Relaxed point defects in CZr5N4 (P63/mmc)

Each is one defect in a periodic cell, named by the atoms that it adds and removes. Nearby atoms may have rearranged, and its site needn't be the most stable one. Unless it was free, the lattice is the bulk crystal's, which may come from another functional.

Cu in place of one Zr atom (C14CuN56Zr69), relaxed in r2SCAN:
140
Lattice="-8.0981 -2.8053 0 6.4785 -5.6105 0 0 0 27.0875" pbc="T T T"
C 3.252 -5.606 0.017
C -4.869 -2.797 0.017
C -1.622 -2.819 0.017
C 1.62 -2.805 0.017
Cu -1.62 -6.546 0.701
Zr 1.592 -6.527 1.319
Zr -3.241 -3.773 1.319
Zr -0.004 -3.778 1.321
Zr -6.509 -3.718 1.321
Zr 3.274 -3.725 1.321
Zr -1.59 -0.921 1.319
N 3.262 -5.601 2.85
N -4.879 -2.79 2.85
N -1.623 -2.83 2.85
N -3.31 -5.568 2.918
N 0.072 -5.571 2.918
N 1.62 -2.805 2.869
N -0.002 -0.082 2.918
Zr -0.023 -7.465 4.057
Zr -4.876 -4.661 4.113
Zr -1.621 -4.703 4.057
Zr 1.64 -4.667 4.113
Zr 4.884 -4.663 4.057
Zr -3.239 -1.87 4.094
Zr -0.003 -1.892 4.113
N -1.62 -6.546 5.353
N 1.623 -6.548 5.36
N -0.002 -3.763 5.375
N -6.497 -3.727 5.375
N -3.239 -3.736 5.36
N 3.26 -3.73 5.375
N -1.623 -0.937 5.36
Zr -3.239 -5.609 6.782
Zr 0.002 -5.611 6.782
Zr 3.245 -5.61 6.785
Zr -4.862 -2.8 6.785
Zr -1.622 -2.81 6.785
Zr 1.62 -2.805 6.793
Zr -0.001 -0.001 6.782
N -1.62 -6.546 8.2
N 1.622 -6.544 8.201
N -6.479 -3.74 8.203
N -3.242 -3.739 8.201
N 0 -3.741 8.203
N 3.24 -3.74 8.203
N -1.619 -0.938 8.201
Zr -0.002 -7.48 9.454
Zr -4.858 -4.675 9.455
Zr -1.619 -4.677 9.454
Zr 1.62 -4.677 9.455
Zr 4.86 -4.674 9.454
Zr -3.239 -1.87 9.453
Zr -0.001 -1.869 9.455
N -3.239 -5.611 10.704
N 0 -5.611 10.704
N 3.239 -5.611 10.703
N -4.858 -2.805 10.703
N -1.62 -2.805 10.703
N 1.62 -2.805 10.702
N 0 0 10.704
Zr -1.62 -6.546 12.229
Zr 1.619 -6.545 12.229
Zr -6.479 -3.74 12.229
Zr -3.24 -3.741 12.229
Zr 0 -3.741 12.229
Zr 3.239 -3.74 12.229
Zr -1.619 -0.935 12.229
C -3.239 -5.611 13.549
C 0 -5.61 13.549
C 3.239 -5.611 13.548
C -4.859 -2.805 13.548
C -1.62 -2.805 13.548
C 1.62 -2.805 13.548
C 0 0 13.549
Zr 0.001 -7.481 14.868
Zr -4.859 -4.676 14.869
Zr -1.62 -4.675 14.868
Zr 1.619 -4.676 14.869
Zr 4.858 -4.676 14.868
Zr -3.239 -1.87 14.868
Zr 0 -1.87 14.869
N -3.239 -5.61 16.394
N 0 -5.611 16.394
N 3.239 -5.611 16.393
N -4.859 -2.805 16.393
N -1.62 -2.805 16.393
N 1.62 -2.805 16.392
N 0 0 16.394
Zr -1.62 -6.546 17.637
Zr 1.621 -6.545 17.644
Zr -6.478 -3.741 17.643
Zr -3.24 -3.739 17.644
Zr 0 -3.74 17.643
Zr 3.238 -3.74 17.643
Zr -1.62 -0.936 17.644
N -0.001 -7.479 18.896
N -4.859 -4.676 18.898
N -1.62 -4.677 18.896
N 1.62 -4.675 18.898
N 4.861 -4.675 18.896
N -3.239 -1.87 18.898
N 0 -1.87 18.898
Zr -3.24 -5.612 20.314
Zr -0.001 -5.61 20.314
Zr 3.238 -5.61 20.313
Zr -8.097 -2.805 20.314
Zr -4.858 -2.806 20.313
Zr -1.619 -2.804 20.313
Zr 1.62 -2.805 20.313
N 0 -7.481 21.727
N -4.857 -4.678 21.732
N -1.619 -4.675 21.727
N 1.617 -4.676 21.732
N 4.858 -4.675 21.727
N -3.239 -1.87 21.732
N 0.001 -1.868 21.732
Zr -1.62 -6.546 22.999
Zr 1.616 -6.55 23.01
Zr -6.479 -3.74 23.016
Zr -3.234 -3.742 23.01
Zr 0 -3.741 23.016
Zr 3.24 -3.74 23.016
Zr -1.621 -0.93 23.01
N -3.242 -5.608 24.234
N 0.004 -5.61 24.234
N 3.236 -5.622 24.237
N -4.848 -2.802 24.237
N -1.628 -2.797 24.237
N 1.62 -2.805 24.238
N -0.001 -0.004 24.234
Zr 0 -7.482 25.746
Zr -1.619 -4.675 25.746
Zr 4.858 -4.675 25.746
Zr -4.873 -4.667 25.754
Zr 1.634 -4.667 25.754
Zr -3.239 -1.87 25.767
Zr 0 -1.887 25.754
C -3.273 -5.589 27.065
C 0.035 -5.592 27.065
C -0.001 -0.04 27.065

Cu in place of one C atom (C13CuN56Zr70), relaxed in r2SCAN:
140
Lattice="-8.0981 -2.8053 0 6.4785 -5.6105 0 0 0 27.0875" pbc="T T T"
C -3.254 -5.596 0.004
C 0.005 -5.588 -0.003
C 3.221 -5.618 -0.003
Cu -8.096 -2.804 0
C -4.837 -2.796 0.004
C -1.621 -2.826 0.004
Zr 1.583 -6.555 1.316
Zr 3.269 -3.768 1.316
Zr -3.237 -3.739 1.333
Zr 0.012 -3.701 1.316
Zr -1.618 -6.409 1.44
Zr -6.359 -3.807 1.44
Zr -1.735 -1.002 1.44
N -8.096 -2.804 2.811
N -3.233 -5.6 2.883
N 0.008 -5.589 2.869
N 3.22 -5.615 2.869
N -4.851 -2.813 2.884
N -1.628 -2.806 2.884
N 1.636 -2.82 2.869
Zr -0.02 -7.493 4.073
Zr -4.843 -4.69 4.117
Zr -1.611 -4.654 4.117
Zr 1.622 -4.674 4.102
Zr 4.883 -4.687 4.073
Zr -3.258 -1.873 4.117
Zr 0.001 -1.844 4.073
N -1.618 -6.544 5.38
N 1.613 -6.546 5.377
N -6.476 -3.74 5.38
N -3.238 -3.739 5.386
N 0.005 -3.731 5.377
N 3.246 -3.746 5.377
N -1.618 -0.934 5.38
Zr -3.238 -5.613 6.793
Zr 0.003 -5.614 6.794
Zr 3.244 -5.606 6.794
Zr -8.096 -2.804 6.796
Zr -4.86 -2.802 6.793
Zr -1.614 -2.802 6.793
Zr 1.617 -2.803 6.794
N -1.618 -6.542 8.204
N 1.624 -6.546 8.206
N -6.475 -3.74 8.204
N -3.237 -3.739 8.208
N 0 -3.741 8.206
N 3.241 -3.737 8.206
N -1.62 -0.935 8.204
Zr 0 -7.482 9.457
Zr -4.858 -4.676 9.457
Zr -1.616 -4.674 9.457
Zr 1.622 -4.674 9.452
Zr 4.863 -4.674 9.457
Zr -3.238 -1.867 9.457
Zr 0.001 -1.867 9.457
N -3.237 -5.609 10.706
N 0.002 -5.608 10.706
N 3.24 -5.61 10.706
N -8.096 -2.804 10.708
N -4.856 -2.805 10.705
N -1.619 -2.804 10.705
N 1.622 -2.805 10.706
Zr -1.618 -6.545 12.226
Zr 1.621 -6.544 12.227
Zr -6.477 -3.739 12.226
Zr -3.237 -3.739 12.225
Zr 0.002 -3.739 12.227
Zr 3.241 -3.74 12.227
Zr -1.617 -0.934 12.226
C -3.237 -5.61 13.544
C 0.001 -5.61 13.545
C 3.242 -5.61 13.545
C -8.096 -2.804 13.544
C -4.858 -2.804 13.544
C -1.617 -2.804 13.544
C 1.621 -2.804 13.545
Zr 0.001 -7.48 14.863
Zr -4.857 -4.674 14.861
Zr -1.618 -4.674 14.861
Zr 1.621 -4.674 14.863
Zr 4.861 -4.675 14.863
Zr -3.237 -1.87 14.862
Zr 0.002 -1.869 14.863
N -3.238 -5.609 16.383
N 0.003 -5.609 16.383
N 3.241 -5.609 16.383
N -8.096 -2.804 16.381
N -4.856 -2.804 16.383
N -1.618 -2.805 16.383
N 1.621 -2.805 16.383
Zr -1.616 -6.547 17.632
Zr 1.622 -6.547 17.632
Zr -6.479 -3.739 17.632
Zr -3.237 -3.739 17.637
Zr 0 -3.739 17.632
Zr 3.242 -3.738 17.632
Zr -1.617 -0.932 17.632
N 0.004 -7.479 18.885
N -4.857 -4.677 18.883
N -1.616 -4.673 18.883
N 1.621 -4.674 18.88
N 4.859 -4.673 18.885
N -3.24 -1.868 18.883
N 0.002 -1.871 18.885
Zr -3.233 -5.61 20.295
Zr -0.002 -5.611 20.296
Zr 3.244 -5.612 20.296
Zr -8.096 -2.804 20.293
Zr -4.86 -2.808 20.295
Zr -1.619 -2.8 20.295
Zr 1.621 -2.801 20.296
N 0.002 -7.479 21.709
N -4.862 -4.667 21.711
N -1.621 -4.683 21.711
N 1.621 -4.674 21.703
N 4.86 -4.674 21.709
N -3.229 -1.868 21.711
N 0.002 -1.87 21.709
Zr -1.617 -6.57 23.015
Zr 1.642 -6.541 22.972
Zr -0.005 -3.759 22.972
Zr -6.499 -3.727 23.015
Zr -3.237 -3.739 22.987
Zr 3.227 -3.724 22.972
Zr -1.596 -0.921 23.015
N -3.252 -5.594 24.22
N 0.012 -5.608 24.205
N 3.235 -5.601 24.205
N -4.836 -2.799 24.22
N -1.624 -2.825 24.22
N 1.617 -2.814 24.205
N -8.096 -2.804 24.278
Zr 0.119 -7.412 25.649
Zr 4.743 -4.607 25.649
Zr 0.002 -2.004 25.649
Zr -1.628 -4.713 25.773
Zr 1.621 -4.675 25.756
Zr -4.885 -4.646 25.772
Zr -3.199 -1.859 25.773
C 1.638 -2.818 27.085

Cu in place of one N atom (C14CuN55Zr70), relaxed in r2SCAN:
140
Lattice="-8.0981 -2.8053 0 6.4785 -5.6105 0 0 0 27.0875" pbc="T T T"
C -8.097 -2.804 0.177
Zr -1.619 -6.374 1.249
Zr -6.329 -3.824 1.249
Zr -1.765 -1.02 1.249
Zr 1.58 -6.545 1.324
Zr 3.262 -3.775 1.324
Zr -3.238 -3.739 1.316
Zr 0.022 -3.703 1.324
Cu -8.096 -2.804 2.566
N -3.254 -5.576 2.844
N 0.013 -5.569 2.842
N 3.2 -5.62 2.842
N -4.821 -2.807 2.843
N -1.639 -2.834 2.844
N 1.651 -2.834 2.842
Zr -4.865 -4.666 4.072
Zr -1.621 -4.686 4.072
Zr 1.621 -4.674 4.076
Zr -3.226 -1.866 4.072
Zr 0.065 -7.449 4.157
Zr 4.802 -4.635 4.157
Zr -0.003 -1.94 4.157
N -1.619 -6.532 5.383
N 1.653 -6.534 5.395
N -0.005 -3.772 5.395
N -6.466 -3.744 5.383
N -3.238 -3.739 5.372
N 3.216 -3.717 5.395
N -1.628 -0.941 5.383
Zr -3.238 -5.604 6.796
Zr -0.001 -5.612 6.797
Zr 3.244 -5.61 6.797
Zr -8.096 -2.804 6.782
Zr -4.852 -2.807 6.796
Zr -1.623 -2.807 6.796
Zr 1.62 -2.801 6.797
N -1.618 -6.547 8.208
N 1.617 -6.548 8.211
N -6.479 -3.738 8.208
N -3.237 -3.739 8.21
N 0.001 -3.734 8.211
N 3.246 -3.741 8.211
N -1.616 -0.932 8.208
Zr 0.002 -7.48 9.463
Zr -4.857 -4.676 9.46
Zr -1.617 -4.673 9.46
Zr 1.621 -4.674 9.458
Zr 4.861 -4.674 9.463
Zr -3.239 -1.868 9.46
Zr 0.001 -1.869 9.463
N -3.237 -5.61 10.713
N 0 -5.61 10.713
N 3.242 -5.611 10.713
N -8.096 -2.804 10.715
N -4.858 -2.805 10.713
N -1.618 -2.803 10.713
N 1.622 -2.802 10.713
Zr -1.618 -6.546 12.234
Zr 1.622 -6.544 12.232
Zr -6.477 -3.739 12.234
Zr -3.237 -3.739 12.232
Zr 0.002 -3.74 12.232
Zr 3.241 -3.74 12.232
Zr -1.617 -0.933 12.234
C -3.237 -5.609 13.552
C 0.002 -5.609 13.553
C 3.241 -5.609 13.553
C -8.096 -2.804 13.552
C -4.857 -2.804 13.552
C -1.618 -2.804 13.552
C 1.622 -2.805 13.553
Zr 0.001 -7.48 14.871
Zr -4.857 -4.675 14.871
Zr -1.617 -4.674 14.871
Zr 1.622 -4.674 14.872
Zr 4.861 -4.675 14.871
Zr -3.238 -1.869 14.871
Zr 0.002 -1.869 14.871
N -3.238 -5.61 16.395
N 0.002 -5.61 16.395
N 3.241 -5.61 16.395
N -8.096 -2.804 16.392
N -4.857 -2.803 16.395
N -1.617 -2.804 16.395
N 1.622 -2.804 16.395
Zr -1.617 -6.546 17.64
Zr 1.621 -6.545 17.639
Zr -6.478 -3.739 17.64
Zr -3.237 -3.739 17.638
Zr 0.002 -3.739 17.639
Zr 3.241 -3.74 17.639
Zr -1.617 -0.933 17.64
N 0.003 -7.479 18.894
N -4.856 -4.674 18.894
N -1.619 -4.674 18.894
N 1.622 -4.674 18.894
N 4.86 -4.673 18.894
N -3.237 -1.87 18.894
N 0.001 -1.871 18.894
Zr -3.237 -5.612 20.309
Zr 0 -5.609 20.309
Zr 3.241 -5.611 20.309
Zr -8.096 -2.804 20.307
Zr -4.859 -2.804 20.309
Zr -1.616 -2.803 20.308
Zr 1.623 -2.803 20.309
N 0 -7.48 21.723
N -4.86 -4.674 21.725
N -1.617 -4.678 21.725
N 1.621 -4.675 21.728
N 4.862 -4.676 21.723
N -3.235 -1.867 21.725
N 0.002 -1.868 21.723
Zr -1.617 -6.549 23.01
Zr 1.615 -6.546 23.001
Zr -6.481 -3.738 23.01
Zr -3.237 -3.739 22.984
Zr 0.004 -3.733 23.001
Zr 3.245 -3.745 23.001
Zr -1.615 -0.931 23.01
N -3.238 -5.609 24.219
N 0 -5.614 24.218
N 3.246 -5.609 24.218
N -4.856 -2.804 24.219
N -1.618 -2.805 24.219
N 1.618 -2.801 24.218
N -8.096 -2.804 24.283
Zr -4.844 -4.68 25.719
Zr -1.619 -4.661 25.719
Zr 1.621 -4.674 25.721
Zr -3.249 -1.877 25.719
Zr -0.005 -7.476 25.754
Zr 4.86 -4.683 25.754
Zr 0.009 -1.865 25.754
C -3.26 -5.601 27.05
C 0.02 -5.58 27.052
C 3.206 -5.608 27.052
C -4.839 -2.789 27.05
C -1.614 -2.828 27.05
C 1.638 -2.835 27.052
